Relaxed crystal structures

La3TiO6 (F-43m), relaxed in r2SCAN+U:
{"group": "F-43m", "cell": {"a": 11.693}, "sites": [["La", "24f", 0.2708, 0, 0], ["Ti", "4a", 0, 0, 0], ["Ti", "4c", 0.25, 0.25, 0.25], ["O", "16e", 0.3444, 0.3444, 0.3444], ["O", "16e", 0.6038, 0.6038, 0.6038], ["O", "16e", 0.9101, 0.9101, 0.9101]]}

La3TiO6 (P21/c), relaxed in r2SCAN+U:
{"group": "P2_1/n", "cell": {"a": 5.83, "b": 6.04, "c": 8.474, "beta": 88.49}, "sites": [["Ti", "2a", 0, 0, 0], ["La", "2d", 0, 0, 0.5], ["La", "4e", 0.5176, 0.9447, 0.2501], ["O", "4e", 0.1308, 0.0577, 0.2295], ["O", "4e", 0.7158, 0.1756, 0.0598], ["O", "4e", 0.1774, 0.2908, 0.9251]]}

La3TiO6 (P-1), relaxed in r2SCAN+U:
{"group": "P-1", "cell": {"a": 5.854, "b": 7.901, "c": 19.217, "alpha": 84.02, "beta": 79.49, "gamma": 90.13}, "sites": [["Ti", "1a", 0, 0, 0], ["Ti", "1c", 0, 0.5, 0], ["Ti", "2i", 0.4198, 0.9649, 0.1452], ["Ti", "2i", 0.4209, 0.4621, 0.1449], ["La", "2i", 0.5519, 0.2517, -0.0043], ["La", "2i", 0.9553, 0.2079, 0.1544], ["La", "2i", 0.8882, 0.7096, 0.1542], ["La", "2i", 0.3848, 0.1791, 0.2846], ["La", "2i", 0.3693, 0.6813, 0.2897], ["La", "2i", 0.8518, 0.913, 0.3432], ["La", "2i", 0.851, 0.4183, 0.3443], ["La", "2i", 0.261, 0.8835, 0.4699], ["La", "2i", 0.2619, 0.3816, 0.4691], ["O", "2i", 0.9657, 0.2514, 0.0251], ["O", "2i", 0.6793, 0.9506, 0.0553], ["O", "2i", 0.6567, 0.5169, 0.0577], ["O", "2i", 0.1587, 0.932, 0.0894], ["O", "2i", 0.1606, 0.5262, 0.0887], ["O", "2i", 0.3886, 0.2266, 0.1241], ["O", "2i", 0.443, 0.7035, 0.1613], ["O", "2i", 0.6587, 0.9951, 0.2007], ["O", "2i", 0.6573, 0.4047, 0.1989], ["O", "2i", 0.1584, 0.9722, 0.2359], ["O", "2i", 0.1677, 0.4159, 0.2319], ["O", "2i", 0.7878, 0.6797, 0.2801], ["O", "2i", 0.4464, 0.9101, 0.3522], ["O", "2i", 0.4474, 0.4171, 0.3512], ["O", "2i", 0.0599, 0.1514, 0.4003], ["O", "2i", 0.0546, 0.6495, 0.4026], ["O", "2i", 0.6773, 0.8825, 0.4701], ["O", "2i", 0.6774, 0.3829, 0.4699]]}

La3TiO6 (P1), relaxed in r2SCAN+U:
{"group": "P1", "cell": {"a": 5.823, "b": 7.911, "c": 25.081, "alpha": 89.92, "beta": 88.8, "gamma": 90.16}, "sites": [["Ti", "1a", 0, 0.2513, 0], ["Ti", "1a", 0.0001, 0.752, 0.0006], ["Ti", "1a", 0.5015, 0.2489, 0.1085], ["Ti", "1a", 0.5014, 0.7522, 0.1088], ["Ti", "1a", 0.5091, 0.2539, 0.8882], ["Ti", "1a", 0.511, 0.7515, 0.8885], ["Ti", "1a", -0.0053, 0.2478, 0.7783], ["Ti", "1a", -0.0048, 0.7522, 0.7788], ["La", "1a", 0.5519, 0.0016, 0.9957], ["La", "1a", 0.4554, 0.5002, 0.0032], ["La", "1a", 0.0412, 0.9976, 0.1158], ["La", "1a", 0.9773, 0.499, 0.1163], ["La", "1a", 0.5394, 0.0007, 0.2133], ["La", "1a", 0.5264, 0.5043, 0.2173], ["La", "1a", 0.0261, 0.0007, 0.3979], ["La", "1a", 0.0256, 0.5007, 0.3986], ["La", "1a", 0.4987, -0.0007, 0.4907], ["La", "1a", 0.4989, 0.4987, 0.4908], ["La", "1a", -0.0133, -0.0016, 0.6733], ["La", "1a", -0.0121, 0.4967, 0.6713], ["La", "1a", 0.4815, 0.0036, 0.7706], ["La", "1a", 0.4924, 0.5068, 0.775], ["La", "1a", 0.0502, 0.0026, 0.8922], ["La", "1a", 0.9776, 0.5006, 0.8858], ["La", "1a", 0.0376, 0.2548, 0.2585], ["La", "1a", 0.0381, 0.7497, 0.2579], ["La", "1a", 0.5146, 0.2497, 0.352], ["La", "1a", 0.515, 0.7512, 0.3525], ["La", "1a", 0.0106, 0.2478, 0.536], ["La", "1a", 0.0107, 0.7507, 0.5362], ["La", "1a", 0.4871, 0.2509, 0.6319], ["La", "1a", 0.4869, 0.744, 0.6308], ["O", "1a", 0.9829, 0.0096, 0.0195], ["O", "1a", 0.0257, 0.4955, 0.9815], ["O", "1a", 0.4604, 0.0083, 0.0927], ["O", "1a", 0.5333, 0.4945, 0.1212], ["O", "1a", 0.9427, 0.5003, 0.2104], ["O", "1a", 0.2774, 0.0021, 0.3009], ["O", "1a", 0.274, 0.5007, 0.3029], ["O", "1a", 0.6138, 0.0008, 0.3983], ["O", "1a", 0.6142, 0.5001, 0.3982], ["O", "1a", 0.9093, -0.0008, 0.4894], ["O", "1a", 0.9095, 0.4994, 0.4903], ["O", "1a", 0.2401, -0.0023, 0.5864], ["O", "1a", 0.2539, 0.4993, 0.5852], ["O", "1a", 0.5687, 0.4992, 0.6801], ["O", "1a", 0.0328, 0.9898, 0.7962], ["O", "1a", 1.0122, 0.5053, 0.7643], ["O", "1a", 0.4853, 0.995, 0.8687], ["O", "1a", 0.5161, 0.5108, 0.9094], ["O", "1a", 0.6883, 0.2824, 0.0426], ["O", "1a", 0.7103, 0.7157, 0.0416], ["O", "1a", 0.2128, 0.2992, 0.0659], ["O", "1a", 0.2136, 0.705, 0.0658], ["O", "1a", 0.7687, 0.2063, 0.1488], ["O", "1a", 0.7703, 0.7954, 0.1506], ["O", "1a", 0.2934, 0.224, 0.1733], ["O", "1a", 0.2859, 0.7817, 0.1764], ["O", "1a", 0.6355, 0.2553, 0.2628], ["O", "1a", 0.6357, 0.749, 0.2636], ["O", "1a", 0.9293, 0.2508, 0.3516], ["O", "1a", 0.9297, 0.7507, 0.3522], ["O", "1a", 0.2616, 0.2499, 0.444], ["O", "1a", 0.2626, 0.7498, 0.4442], ["O", "1a", 0.5938, 0.2481, 0.5369], ["O", "1a", 0.5943, 0.7498, 0.5371], ["O", "1a", 0.8903, 0.2548, 0.6242], ["O", "1a", 0.8895, 0.7404, 0.6246], ["O", "1a", 0.2432, 0.2113, 0.7172], ["O", "1a", 0.2356, 0.7803, 0.7195], ["O", "1a", 0.7514, 0.1926, 0.7298], ["O", "1a", 0.7514, 0.8001, 0.7314], ["O", "1a", 0.7235, 0.3099, 0.8302], ["O", "1a", 0.7498, 0.6953, 0.8307], ["O", "1a", 0.2301, 0.2928, 0.8357], ["O", "1a", 0.2394, 0.7032, 0.8346], ["O", "1a", 0.7987, 0.2076, 0.9346], ["O", "1a", 0.7924, 0.8064, 0.9357], ["O", "1a", 0.2968, 0.2089, 0.9505], ["O", "1a", 0.2781, 0.7988, 0.9532]]}

La3ScO6 (Cmc21), no spin, relaxed in r2SCAN+U:
{"group": "Cmc2_1", "cell": {"a": 9.438, "b": 11.848, "c": 5.83}, "sites": [["La", "8b", 0.1948, 0.107, 0.45], ["La", "4a", 0, 0.3954, 0.4113], ["Sc", "4a", 0, 0.1883, -0.0192], ["O", "8b", 0.1598, 0.5124, 0.1828], ["O", "8b", 0.1539, 0.2611, 0.1544], ["O", "4a", 0, 0.0402, 0.1417], ["O", "4a", 0, 0.216, 0.639]]}

La3ScO6 (Pm), no spin, relaxed in r2SCAN+U:
{"group": "Pm", "cell": {"a": 5.883, "b": 8.086, "c": 24.986, "beta": 91.04}, "sites": [["La", "1a", 0, 0, 0], ["La", "1a", 0.0113, 0, 0.2316], ["La", "1a", 0.0428, 0, 0.4495], ["La", "1a", 0.0713, 0, 0.7179], ["La", "1a", 0.4943, 0, 0.1113], ["La", "1a", 0.5214, 0, 0.3404], ["La", "1a", 0.5508, 0, 0.6231], ["La", "1a", 0.5711, 0, 0.8924], ["La", "1b", 0.0515, 0.5, 0.4436], ["La", "1b", 0.0699, 0.5, 0.9984], ["La", "1b", 0.0713, 0.5, 0.7187], ["La", "1b", 0.1043, 0.5, 0.2234], ["La", "1b", 0.5431, 0.5, 0.3464], ["La", "1b", 0.5546, 0.5, 0.6213], ["La", "1b", 0.5723, 0.5, 0.8996], ["La", "1b", 0.5939, 0.5, 0.1184], ["La", "2c", 0.0638, 0.2473, 0.583], ["La", "2c", 0.0755, 0.2411, 0.8561], ["La", "2c", 0.5482, 0.2434, 0.4832], ["La", "2c", 0.5608, 0.2502, 0.7583], ["Sc", "2c", 0.0393, 0.2534, 0.3397], ["Sc", "2c", 0.0415, 0.2486, 0.1145], ["Sc", "2c", 0.5349, 0.253, 0.0033], ["Sc", "2c", 0.5544, 0.2486, 0.2276], ["O", "1a", 0.0781, 0, 0.1375], ["O", "1a", 0.0865, 0, 0.3594], ["O", "1a", 0.2957, 0, 0.811], ["O", "1a", 0.3191, 0, 0.5313], ["O", "1a", 0.5725, 0, 0.9844], ["O", "1a", 0.581, 0, 0.2034], ["O", "1a", 0.6265, 0, 0.4376], ["O", "1a", 0.6591, 0, 0.7169], ["O", "1a", 0.9609, 0, 0.6252], ["O", "1a", 0.9772, 0, 0.9021], ["O", "1b", 0.0073, 0.5, 0.0929], ["O", "1b", 0.0684, 0.5, 0.3188], ["O", "1b", 0.2784, 0.5, 0.8154], ["O", "1b", 0.3509, 0.5, 0.5233], ["O", "1b", 0.4931, 0.5, 0.024], ["O", "1b", 0.5238, 0.5, 0.2498], ["O", "1b", 0.6588, 0.5, 0.7159], ["O", "1b", 0.9667, 0.5, 0.6242], ["O", "2c", 0.2367, 0.1943, 0.0469], ["O", "2c", 0.2737, 0.1981, 0.2782], ["O", "2c", 0.2976, 0.2969, 0.4021], ["O", "2c", 0.3113, 0.2484, 0.6708], ["O", "2c", 0.3193, 0.2961, 0.9336], ["O", "2c", 0.3411, 0.3025, 0.1611], ["O", "2c", 0.6526, 0.249, 0.5809], ["O", "2c", 0.6746, 0.2485, 0.8468], ["O", "2c", 0.7395, 0.2038, 0.07], ["O", "2c", 0.7675, 0.1849, 0.2913], ["O", "2c", 0.7886, 0.3209, 0.3955], ["O", "2c", 0.8156, 0.3118, 0.9556], ["O", "2c", 0.8469, 0.3029, 0.1821], ["O", "2c", 0.9512, 0.246, 0.4954], ["O", "2c", 0.9692, 0.2495, 0.7597]]}

La3TiO6 (P21/m), relaxed in r2SCAN+U:
{"group": "P2_1/m", "cell": {"a": 6.079, "b": 4.042, "c": 23.843, "beta": 95.67}, "sites": [["La", "2e", 0.1632, 0.25, 0.2391], ["La", "2e", 0.253, 0.25, 0.0219], ["La", "2e", 0.2532, 0.25, 0.5222], ["La", "2e", 0.7079, 0.25, 0.3368], ["La", "2e", 0.7865, 0.25, 0.6202], ["La", "2e", 0.7929, 0.25, 0.1193], ["Ti", "2e", 0.2966, 0.25, 0.778], ["Ti", "2e", 0.748, 0.25, 0.8637], ["O", "2e", 0.022, 0.25, 0.821], ["O", "2e", 0.0858, 0.25, 0.7032], ["O", "2e", 0.215, 0.25, 0.1321], ["O", "2e", 0.31, 0.25, 0.3335], ["O", "2e", 0.3925, 0.25, 0.6164], ["O", "2e", 0.4388, 0.25, 0.8725], ["O", "2e", 0.6063, 0.25, 0.7687], ["O", "2e", 0.6449, 0.25, 0.0263], ["O", "2e", 0.6579, 0.25, 0.5223], ["O", "2e", 0.7411, 0.25, 0.2262], ["O", "2e", 0.9753, 0.25, 0.4259], ["O", "2e", 0.9586, 0.25, 0.9396]]}

La3ScO6 (P21/m), no spin, relaxed in r2SCAN+U:
{"group": "P2_1/m", "cell": {"a": 6.243, "b": 3.963, "c": 24.382, "beta": 95}, "sites": [["La", "2e", 0.1469, 0.25, 0.2461], ["La", "2e", 0.2524, 0.25, 0.0204], ["La", "2e", 0.2548, 0.25, 0.5223], ["La", "2e", 0.7107, 0.25, 0.3406], ["La", "2e", 0.7833, 0.25, 0.6177], ["La", "2e", 0.8139, 0.25, 0.1154], ["Sc", "2e", 0.3037, 0.25, 0.7801], ["Sc", "2e", 0.7344, 0.25, 0.8582], ["O", "2e", 0.0192, 0.25, 0.8193], ["O", "2e", 0.0696, 0.25, 0.6968], ["O", "2e", 0.2201, 0.25, 0.1275], ["O", "2e", 0.317, 0.25, 0.3349], ["O", "2e", 0.3933, 0.25, 0.6138], ["O", "2e", 0.4126, 0.25, 0.8669], ["O", "2e", 0.6263, 0.25, 0.7713], ["O", "2e", 0.6414, 0.25, 0.0277], ["O", "2e", 0.655, 0.25, 0.5221], ["O", "2e", 0.7408, 0.25, 0.2339], ["O", "2e", 0.976, 0.25, 0.4273], ["O", "2e", 0.9717, 0.25, 0.9428]]}
